Relaxed structures from a DFT study of Al on Sn's site next to Sb on Sn's site in SnO2 (P42/mnm)

They can include metastable forms, forms that only their symmetry keeps from distorting, and reference structures, such as a clean host or a free molecule. Many lattices were held, and may come from another functional. Learned potentials proposed many of the starting structures, and made any amorphous part.

A supercell with the defect (1 Al, 80 O, 1 Sb and 38 Sn atoms), relaxed in r2SCAN:
120
Lattice="9.5191 -4.7596 -6.4013 -4.7596 -9.5191 6.4013 -9.5191 4.7596 -6.4013" pbc="T T T"
O 0.879 -0.881 -11.232
Sb 0 0 -9.676
O 1.435 -3.303 -9.607
O -1.412 -1.408 -9.603
O -3.294 1.454 -9.604
O 0.898 -0.902 -8.09
O -3.827 -5.675 -8.001
O -0.936 -3.826 -8.006
O 3.832 -3.836 -8.002
Sn -2.392 -2.374 -8
Sn 2.375 -2.393 -8.012
O -3.835 -0.91 -8.006
O -5.701 0.949 -8.003
O -3.379 -8.138 -6.393
O -1.473 -6.241 -6.407
O 3.306 -6.213 -6.4
Sn -4.757 -4.759 -6.399
Sn -0.023 -4.77 -6.404
Sn 4.763 -4.753 -6.399
O -3.304 -3.297 -6.397
O 1.421 -3.285 -6.413
O 6.208 -3.294 -6.389
O -6.222 -1.445 -6.403
O -1.45 -1.447 -6.412
Sn -4.773 0.024 -6.405
Sn 0 0 -6.396
O -8.063 1.441 -6.389
O -3.273 1.445 -6.414
O -5.639 -8.639 -4.831
O -0.931 -8.614 -4.792
O 3.844 -8.595 -4.804
Sn -7.113 -7.157 -4.803
Sn -2.421 -7.191 -4.838
Sn 2.38 -7.14 -4.802
Sn 7.18 -7.088 -4.838
O -3.832 -5.689 -4.798
O 0.916 -5.684 -4.804
O 5.691 -5.665 -4.792
O -5.671 -3.824 -4.798
O -0.941 -3.841 -4.804
O 3.818 -3.828 -4.806
Sn -7.139 -2.38 -4.8
Sn -2.385 -2.372 -4.794
Sn 2.357 -2.377 -4.798
O -8.608 -0.936 -4.798
O -3.836 -0.914 -4.811
O 0.913 -0.918 -4.788
O -5.685 0.942 -4.795
Sn -7.165 2.397 -4.803
O -1.465 -10.973 -3.203
Sn 0.017 -9.539 -3.198
Sn 4.781 -9.506 -3.204
O -3.347 -8.112 -3.202
O 1.46 -8.07 -3.202
O 6.244 -8.025 -3.224
O -1.485 -6.254 -3.225
O -6.194 -6.216 -3.206
O 3.299 -6.209 -3.202
Sn -9.524 -4.765 -3.203
Sn -0.021 -4.773 -3.203
Sn -4.739 -4.744 -3.199
Sn 4.742 -4.741 -3.198
O -8.064 -3.308 -3.199
O -3.29 -3.283 -3.178
O 1.428 -3.298 -3.194
O -10.988 -1.477 -3.178
O -6.214 -1.452 -3.199
O -1.447 -1.446 -3.206
Sn -9.54 -0.016 -3.199
Sn -4.755 0.006 -3.203
O -3.282 1.447 -3.197
Sn 0 0 -3.126
O -5.657 -8.618 -1.689
Sn 2.43 -11.939 -1.588
O 0.941 -10.469 -1.602
O -0.924 -8.609 -1.605
O 3.855 -8.579 -1.605
Sn -7.134 -7.126 -1.611
Sn -2.368 -7.145 -1.599
Sn 2.38 -7.139 -1.601
O -8.591 -5.683 -1.6
O -3.823 -5.693 -1.604
O 0.905 -5.7 -1.605
O -10.451 -3.85 -1.597
O -5.68 -3.839 -1.597
O -0.932 -3.845 -1.599
Sn -11.948 -2.433 -1.575
Sn -7.139 -2.38 -1.6
Sn -2.331 -2.327 -1.575
Sn 2.33 -2.34 -1.588
O -8.598 -0.921 -1.597
O -3.828 -0.91 -1.597
O 0.888 -0.893 -1.488
O -1.486 -10.965 -0.012
O 3.303 -10.96 0.012
Sn 0.014 -9.543 -0.003
O -3.309 -8.072 -0.011
O 1.462 -8.075 -0.001
O -10.968 -6.226 0.013
O -6.18 -6.235 -0.012
O -1.456 -6.222 0.004
Sn -9.523 -4.766 0.003
Sn -0.003 -4.76 0.002
Sn -4.736 -4.749 -0.003
O -8.065 -3.307 0.001
O -3.286 -3.278 -0.005
O -1.381 -1.381 0.008
Al 0 0 -0.026
O 0.926 -10.461 1.607
O -5.672 -8.601 1.613
O -0.924 -8.605 1.591
Sn -7.117 -7.143 1.603
Sn -2.375 -7.147 1.608
O -8.577 -5.692 1.596
O -3.818 -5.678 1.598
O -0.927 -3.83 1.604
O -1.477 -10.967 3.204
O -3.312 -8.073 3.195
O -6.187 -6.222 3.207
O -5.648 -8.626 4.913

A supercell with the defect (80 O, 1 Sb and 39 Sn atoms, charge +1), relaxed in r2SCAN:
120
Lattice="9.5191 -4.7596 -6.4013 -4.7596 -9.5191 6.4013 -9.5191 4.7596 -6.4013" pbc="T T T"
O 0.908 -0.907 -11.266
O 1.444 -3.286 -9.614
O -1.443 -1.451 -9.611
Sn 0 0 -9.595
O -3.283 1.441 -9.615
O -3.839 -5.696 -7.996
O -0.926 -3.84 -8.002
O 3.839 -3.833 -8.008
Sn -2.374 -2.383 -7.999
Sn 2.381 -2.38 -8.003
O -3.821 -0.927 -8.006
O 0.925 -0.925 -8.008
O -5.666 0.919 -8.004
O -3.35 -8.105 -6.402
O -1.475 -6.232 -6.402
O 3.304 -6.214 -6.402
Sn -4.76 -4.754 -6.402
Sn -0.001 -4.764 -6.402
Sn 4.752 -4.758 -6.402
O -3.301 -3.306 -6.401
O 1.456 -3.306 -6.402
O 6.212 -3.303 -6.402
O -6.21 -1.458 -6.402
O -1.448 -1.457 -6.402
Sn -4.745 -0.013 -6.402
Sn 0 0 -6.402
O -8.06 1.453 -6.402
O -3.3 1.452 -6.402
O -5.668 -8.613 -4.865
O -0.94 -8.597 -4.81
O 3.84 -8.593 -4.8
Sn -7.16 -7.12 -4.808
Sn -2.379 -7.135 -4.792
Sn 2.38 -7.139 -4.8
Sn 7.139 -7.144 -4.792
O -3.839 -5.696 -4.807
O 0.919 -5.686 -4.8
O 5.699 -5.682 -4.81
O -5.685 -3.839 -4.8
O -0.925 -3.84 -4.802
O 3.839 -3.833 -4.795
Sn -7.139 -2.38 -4.801
Sn -2.373 -2.383 -4.804
Sn 2.381 -2.381 -4.8
O -8.594 -0.921 -4.8
O -3.821 -0.927 -4.797
O 0.925 -0.925 -4.796
O -5.666 0.919 -4.8
Sn -7.119 2.361 -4.808
O -1.476 -10.96 -3.213
Sn -0.009 -9.51 -3.204
Sn 4.76 -9.521 -3.198
O -3.316 -8.069 -3.21
O 1.452 -8.063 -3.202
O 6.22 -8.066 -3.196
O -6.203 -6.233 -3.213
O -1.461 -6.213 -3.196
O 3.308 -6.216 -3.202
Sn -9.528 -4.75 -3.198
Sn -4.759 -4.761 -3.203
Sn -0.001 -4.758 -3.198
Sn 4.769 -4.769 -3.204
O -8.067 -3.303 -3.2
O -3.299 -3.306 -3.206
O 1.444 -3.286 -3.189
O -10.98 -1.453 -3.206
O -6.211 -1.457 -3.2
O -1.443 -1.45 -3.192
Sn -9.52 0.001 -3.203
Sn -4.75 -0.01 -3.198
Sn 0 0 -3.208
O -3.283 1.441 -3.189
Sn 2.359 -11.88 -1.594
O 0.907 -10.438 -1.602
O -5.684 -8.595 -1.606
O -0.938 -8.592 -1.605
O 3.834 -8.598 -1.602
Sn -7.14 -7.139 -1.602
Sn -2.386 -7.136 -1.598
Sn 2.38 -7.139 -1.601
O -8.598 -5.687 -1.607
O -3.834 -5.679 -1.6
O 0.925 -5.68 -1.602
O -10.459 -3.837 -1.592
O -5.679 -3.833 -1.602
O -0.92 -3.823 -1.595
Sn -11.898 -2.376 -1.61
Sn -7.139 -2.38 -1.601
Sn -2.38 -2.384 -1.61
Sn 2.401 -2.399 -1.594
O -8.6 -0.926 -1.601
O -3.82 -0.923 -1.592
O 0.909 -0.906 -1.537
O -1.459 -10.972 0
O 3.3 -10.973 0
Sn -0.014 -9.507 0
O -3.311 -8.062 0
O 1.45 -8.061 0
O -10.971 -6.216 0
O -6.215 -6.213 0
O -1.458 -6.213 0
Sn -9.511 -4.761 0
Sn -4.758 -4.755 0
Sn 0 -4.765 0
O -8.063 -3.305 0
O -3.284 -3.287 0
O -1.41 -1.414 0
Sb 0 0 -0.001
O 0.907 -10.438 1.602
O -5.685 -8.595 1.606
O -0.938 -8.592 1.604
Sn -7.14 -7.139 1.601
Sn -2.386 -7.136 1.597
O -8.599 -5.687 1.607
O -3.834 -5.679 1.6
O -0.92 -3.823 1.594
O -1.476 -10.96 3.213
O -3.316 -8.069 3.209
O -6.203 -6.233 3.212
O -5.668 -8.613 4.864
